Relaxed structures from a DFT study of CF adsorbed on amorphous Al2O3 with 7.2 OH per nm²

They can include metastable forms and reference structures, such as a clean host or a free molecule. Learned potentials proposed many of the starting structures, and made any amorphous part.

A slab (Al36CFH14O61, net moment 1 μB), relaxed in r2SCAN+rVV10 with the first 52 atoms held:
113
Lattice="10.3634 0 0 -0.0736 10.699 0 0 0 29" pbc="T T F"
H 0.559 4.656 5
H 9.607 0.713 5.199
H 5.632 10.403 5.731
O 0.467 5.129 5.829
O 9.748 10.666 5.761
H 9.216 6.821 6.071
O 5.081 10.394 6.52
H 5.85 3.325 6.611
H 1.074 0.032 6.696
O 8.667 6.339 6.703
O 9.895 2.857 6.856
O 7.309 9.059 6.923
O 7.394 1.112 7.008
O 5.21 2.731 7.013
O 2.407 3.369 7.13
Al 9.449 4.684 7.081
Al 1.776 5.05 7.104
O 2.843 6.349 7.106
Al 8.641 10.293 7.097
O 1.708 0.529 7.281
Al 1.059 2.227 7.485
Al 5.694 1.061 7.626
O 7.882 4.029 7.639
O 9.609 8.793 7.656
Al 8.473 2.212 7.85
Al 5.698 9.097 7.78
Al 8.071 7.673 7.858
O 3.776 9.044 8.201
Al 3.864 3.176 8.336
O 0.419 4.942 8.326
O 9.387 0.712 8.424
Al 3.141 7.388 8.432
O 4.031 1.361 8.509
O 6.329 7.542 8.528
Al 2.936 10.63 8.5
O 5.972 10.427 8.972
Al 6.879 4.149 9.114
O 0.801 2.328 9.245
O 5.134 4.168 9.174
Al 10.305 8.272 9.16
O 1.593 7.613 9.329
O 9.011 7.104 9.36
O 7.605 2.534 9.503
O 2.728 4.054 9.619
Al 0.226 0.58 9.739
O 4.096 6.629 9.674
Al 0.954 4.024 9.782
O 1.936 10.629 9.955
O 7.274 5.504 10.122
Al 5.875 6.843 10.183
O 9.971 9.604 10.252
Al 4.009 4.947 10.604
Al 5.905 10.171 10.647
Al 8.89 5.934 10.693
O 10.024 4.535 10.928
Al 8.062 1.835 11.094
Al 1.98 7.271 11.09
O 6.37 8.466 11.14
O 9.769 1.313 11.227
O 4.42 10.539 11.533
O 6.933 0.585 11.575
O 2.462 5.644 11.555
O 5.223 5.987 11.618
O 0.231 7.436 11.689
Al 2.578 10.393 11.695
O 4.583 3.556 11.758
Al 10.085 9.146 11.911
O 2.746 8.523 12.066
O 7.77 3.175 12.224
O 2.359 1.418 12.336
O 8.588 5.965 12.493
O 0.916 10.21 12.516
Al 0.44 1.188 12.734
Al 3.548 2.587 12.837
Al 6.082 3.353 12.791
Al 9.573 4.239 12.765
Al 6.993 8.526 12.802
O 8.737 8.839 13.004
Al 5.333 0.224 13.108
O 0.295 2.887 13.285
Al 2.254 5.31 13.298
Al 5.069 6.139 13.318
O 5.151 1.927 13.515
O 0.53 5.413 13.483
Al 10.016 6.933 13.457
H 1.179 3.231 13.628
O 2.703 3.739 13.797
O 6.409 7.205 13.773
O 6.599 9.958 13.799
O 6.066 4.762 13.886
O 3.442 6.56 13.868
O 3.843 10.021 13.922
O 9.506 0.739 13.97
Al 2.817 8.331 13.951
Al 7.574 5.812 14.067
O 0.951 8.019 14.172
O 8.624 4.351 14.364
Al 8.275 10.193 14.483
O 8.861 6.783 14.866
H 3.792 10.109 14.892
H 0.655 8.487 14.969
C 8.507 3.461 15.356
H 8.794 7.658 15.364
Al 9.373 1.743 15.456
O 3.04 8.619 15.682
O 8.996 9.091 15.669
O 7.931 0.675 15.898
H 7.093 1.133 15.992
H 2.806 7.959 16.332
O 0.42 1.431 16.369
F 7.759 4.03 16.367
H 8.924 9.406 16.573
H 0.798 2.051 16.988

A slab (Al36CFH14O61, net moment 1 μB), relaxed in r2SCAN+rVV10 with the first 52 atoms held:
113
Lattice="10.3634 0 0 -0.0736 10.699 0 0 0 29" pbc="T T F"
H 0.559 4.656 5
H 9.607 0.713 5.199
H 5.632 10.403 5.731
O 0.467 5.129 5.829
O 9.748 10.666 5.761
H 9.216 6.821 6.071
O 5.081 10.394 6.52
H 5.85 3.325 6.611
H 1.074 0.032 6.696
O 8.667 6.339 6.703
O 9.895 2.857 6.856
O 7.309 9.059 6.923
O 7.394 1.112 7.008
O 5.21 2.731 7.013
O 2.407 3.369 7.13
Al 9.449 4.684 7.081
Al 1.776 5.05 7.104
O 2.843 6.349 7.106
Al 8.641 10.293 7.097
O 1.708 0.529 7.281
Al 1.059 2.227 7.485
Al 5.694 1.061 7.626
O 7.882 4.029 7.639
O 9.609 8.793 7.656
Al 8.473 2.212 7.85
Al 5.698 9.097 7.78
Al 8.071 7.673 7.858
O 3.776 9.044 8.201
Al 3.864 3.176 8.336
O 0.419 4.942 8.326
O 9.387 0.712 8.424
Al 3.141 7.388 8.432
O 4.031 1.361 8.509
O 6.329 7.542 8.528
Al 2.936 10.63 8.5
O 5.972 10.427 8.972
Al 6.879 4.149 9.114
O 0.801 2.328 9.245
O 5.134 4.168 9.174
Al 10.305 8.272 9.16
O 1.593 7.613 9.329
O 9.011 7.104 9.36
O 7.605 2.534 9.503
O 2.728 4.054 9.619
Al 0.226 0.58 9.739
O 4.096 6.629 9.674
Al 0.954 4.024 9.782
O 1.936 10.629 9.955
O 7.274 5.504 10.122
Al 5.875 6.843 10.183
O 9.971 9.604 10.252
Al 4.009 4.947 10.604
Al 5.906 10.167 10.646
Al 8.89 5.933 10.692
O 10.024 4.535 10.925
Al 8.061 1.835 11.093
Al 1.98 7.271 11.09
O 6.374 8.465 11.142
O 9.766 1.308 11.231
O 4.42 10.538 11.53
O 6.928 0.585 11.576
O 2.468 5.649 11.56
O 5.223 5.989 11.62
O 0.231 7.436 11.685
Al 2.579 10.395 11.689
O 4.589 3.554 11.753
Al 10.088 9.146 11.911
O 2.745 8.527 12.064
O 7.771 3.173 12.222
O 2.368 1.413 12.345
O 8.589 5.964 12.492
O 0.918 10.211 12.515
Al 0.441 1.189 12.736
Al 3.554 2.589 12.836
Al 6.085 3.353 12.79
Al 9.58 4.237 12.765
Al 6.999 8.523 12.806
O 8.742 8.843 13.007
Al 5.346 0.226 13.099
O 0.308 2.889 13.269
Al 2.258 5.317 13.305
Al 5.074 6.141 13.32
O 5.155 1.925 13.513
O 0.532 5.412 13.478
Al 10.014 6.928 13.45
H 1.187 3.233 13.622
O 2.714 3.746 13.791
O 6.416 7.204 13.778
O 6.607 9.959 13.796
O 6.069 4.761 13.886
O 3.449 6.572 13.879
Al 2.814 8.337 13.945
O 3.874 9.998 13.927
O 9.532 0.737 13.999
Al 7.579 5.804 14.072
O 0.95 8.013 14.157
O 8.63 4.342 14.359
Al 8.276 10.199 14.487
O 8.867 6.782 14.864
H 3.852 10.064 14.899
H 0.694 8.414 15
C 8.518 3.457 15.36
H 8.789 7.657 15.359
Al 9.375 1.736 15.5
O 2.958 8.658 15.689
O 8.964 9.09 15.691
O 7.91 0.677 15.894
H 7.076 1.144 15.976
H 2.84 7.957 16.329
F 7.774 4.038 16.366
O 0.365 1.573 16.52
H 0.877 0.773 16.628
H 8.782 9.364 16.593

A slab (Al36CFH14O61, net moment 1 μB), relaxed in r2SCAN+rVV10 with the first 52 atoms held:
113
Lattice="10.3634 0 0 -0.0736 10.699 0 0 0 29" pbc="T T F"
H 0.559 4.656 5
H 9.607 0.713 5.199
H 5.632 10.403 5.731
O 0.467 5.129 5.829
O 9.748 10.666 5.761
H 9.216 6.821 6.071
O 5.081 10.394 6.52
H 5.85 3.325 6.611
H 1.074 0.032 6.696
O 8.667 6.339 6.703
O 9.895 2.857 6.856
O 7.309 9.059 6.923
O 7.394 1.112 7.008
O 5.21 2.731 7.013
O 2.407 3.369 7.13
Al 9.449 4.684 7.081
Al 1.776 5.05 7.104
O 2.843 6.349 7.106
Al 8.641 10.293 7.097
O 1.708 0.529 7.281
Al 1.059 2.227 7.485
Al 5.694 1.061 7.626
O 7.882 4.029 7.639
O 9.609 8.793 7.656
Al 8.473 2.212 7.85
Al 5.698 9.097 7.78
Al 8.071 7.673 7.858
O 3.776 9.044 8.201
Al 3.864 3.176 8.336
O 0.419 4.942 8.326
O 9.387 0.712 8.424
Al 3.141 7.388 8.432
O 4.031 1.361 8.509
O 6.329 7.542 8.528
Al 2.936 10.63 8.5
O 5.972 10.427 8.972
Al 6.879 4.149 9.114
O 0.801 2.328 9.245
O 5.134 4.168 9.174
Al 10.305 8.272 9.16
O 1.593 7.613 9.329
O 9.011 7.104 9.36
O 7.605 2.534 9.503
O 2.728 4.054 9.619
Al 0.226 0.58 9.739
O 4.096 6.629 9.674
Al 0.954 4.024 9.782
O 1.936 10.629 9.955
O 7.274 5.504 10.122
Al 5.875 6.843 10.183
O 9.971 9.604 10.252
Al 4.009 4.947 10.604
Al 5.89 10.12 10.635
Al 8.891 5.95 10.702
O 10.068 4.591 10.949
Al 8.056 1.789 11.11
Al 1.969 7.281 11.081
O 9.771 1.287 11.218
O 6.368 8.443 11.187
O 4.38 10.524 11.471
O 6.87 0.55 11.588
O 2.46 5.651 11.555
O 5.233 5.968 11.623
O 0.253 7.441 11.676
Al 2.545 10.385 11.688
O 4.482 3.602 11.812
Al 10.066 9.158 11.898
O 2.762 8.504 12.068
O 2.308 1.439 12.248
O 7.624 3.076 12.242
O 8.607 5.934 12.521
O 0.905 10.189 12.53
Al 3.489 2.539 12.788
Al 5.999 3.341 12.791
Al 9.699 4.411 12.803
Al 0.457 1.171 12.861
Al 7.041 8.507 12.866
Al 5.306 0.232 13.014
O 8.792 8.622 12.967
O 0.104 2.909 13.273
Al 2.243 5.405 13.28
Al 5.119 6.148 13.325
O 5.051 1.915 13.498
Al 9.943 7.085 13.481
O 0.551 5.559 13.568
O 9.168 0.829 13.73
H 1.585 3.341 13.783
O 2.531 3.712 13.766
O 6.476 7.146 13.806
O 6.519 9.956 13.801
O 3.757 10.089 13.847
O 6.028 4.717 13.93
O 3.475 6.543 13.885
Al 2.834 8.364 13.939
Al 7.631 5.651 14.107
O 0.966 8.079 14.219
O 8.643 4.189 14.408
Al 9.06 2.476 14.48
Al 7.925 10.646 14.653
H 3.653 10.306 14.788
H 0.71 8.751 14.866
C 1.064 1.134 15.037
O 8.833 6.773 14.954
O 7.613 1.616 15.349
H 8.542 7.616 15.357
F 2.246 1.483 15.651
O 3.132 8.627 15.663
O 0.045 1.995 15.78
H 6.878 1.972 15.847
O 8.409 9.448 15.811
H 0.524 2.674 16.277
H 2.851 7.956 16.284
H 8.963 9.705 16.549

A slab (Al36CFH14O61, net moment 1 μB), relaxed in r2SCAN+rVV10 with the first 52 atoms held:
113
Lattice="10.3634 0 0 -0.0736 10.699 0 0 0 29" pbc="T T F"
H 0.559 4.656 5
H 9.607 0.713 5.199
H 5.632 10.403 5.731
O 0.467 5.129 5.829
O 9.748 10.666 5.761
H 9.216 6.821 6.071
O 5.081 10.394 6.52
H 5.85 3.325 6.611
H 1.074 0.032 6.696
O 8.667 6.339 6.703
O 9.895 2.857 6.856
O 7.309 9.059 6.923
O 7.394 1.112 7.008
O 5.21 2.731 7.013
O 2.407 3.369 7.13
Al 9.449 4.684 7.081
Al 1.776 5.05 7.104
O 2.843 6.349 7.106
Al 8.641 10.293 7.097
O 1.708 0.529 7.281
Al 1.059 2.227 7.485
Al 5.694 1.061 7.626
O 7.882 4.029 7.639
O 9.609 8.793 7.656
Al 8.473 2.212 7.85
Al 5.698 9.097 7.78
Al 8.071 7.673 7.858
O 3.776 9.044 8.201
Al 3.864 3.176 8.336
O 0.419 4.942 8.326
O 9.387 0.712 8.424
Al 3.141 7.388 8.432
O 4.031 1.361 8.509
O 6.329 7.542 8.528
Al 2.936 10.63 8.5
O 5.972 10.427 8.972
Al 6.879 4.149 9.114
O 0.801 2.328 9.245
O 5.134 4.168 9.174
Al 10.305 8.272 9.16
O 1.593 7.613 9.329
O 9.011 7.104 9.36
O 7.605 2.534 9.503
O 2.728 4.054 9.619
Al 0.226 0.58 9.739
O 4.096 6.629 9.674
Al 0.954 4.024 9.782
O 1.936 10.629 9.955
O 7.274 5.504 10.122
Al 5.875 6.843 10.183
O 9.971 9.604 10.252
Al 4.009 4.947 10.604
Al 5.883 10.12 10.638
Al 8.898 5.941 10.715
O 10.071 4.559 10.965
Al 8.005 1.815 11.089
Al 1.975 7.27 11.081
O 9.727 1.321 11.194
O 6.369 8.446 11.188
O 4.376 10.549 11.473
O 6.878 0.552 11.574
O 2.464 5.641 11.562
O 5.234 5.97 11.622
O 0.256 7.418 11.668
Al 2.546 10.383 11.694
O 4.484 3.6 11.805
Al 10.094 9.127 11.903
O 2.734 8.52 12.061
O 7.608 3.1 12.204
O 2.282 1.448 12.288
O 8.627 5.926 12.531
O 0.882 10.237 12.515
Al 0.377 1.218 12.696
Al 3.497 2.544 12.786
Al 6.002 3.342 12.801
Al 9.713 4.373 12.836
Al 7.061 8.504 12.865
Al 5.316 0.228 13.03
O 8.813 8.631 12.981
Al 2.262 5.398 13.296
Al 5.133 6.156 13.327
O 0.184 2.879 13.36
O 5.05 1.914 13.492
Al 9.974 7.073 13.512
O 0.566 5.535 13.576
H 1.625 3.336 13.845
O 2.574 3.709 13.802
O 6.498 7.145 13.801
O 6.573 9.978 13.765
O 9.384 0.819 13.903
O 6.033 4.721 13.93
O 3.488 6.553 13.867
O 3.826 10.047 13.851
Al 2.816 8.343 13.954
Al 7.643 5.633 14.102
O 0.974 8.091 14.209
O 8.652 4.159 14.384
Al 7.991 10.634 14.63
Al 9.177 2.484 14.671
H 3.774 10.083 14.832
H 0.738 8.751 14.931
O 8.847 6.742 14.964
O 7.605 1.577 15.278
H 8.554 7.552 15.412
O 3.194 8.623 15.661
F 8.301 9.458 15.783
H 6.944 1.856 15.911
O 10.185 2.336 16.149
H 2.524 8.471 16.332
C 0.66 9.937 16.334
H 0.247 1.249 16.598
H 0.11 3.096 16.655
O 0.605 0.231 17.051
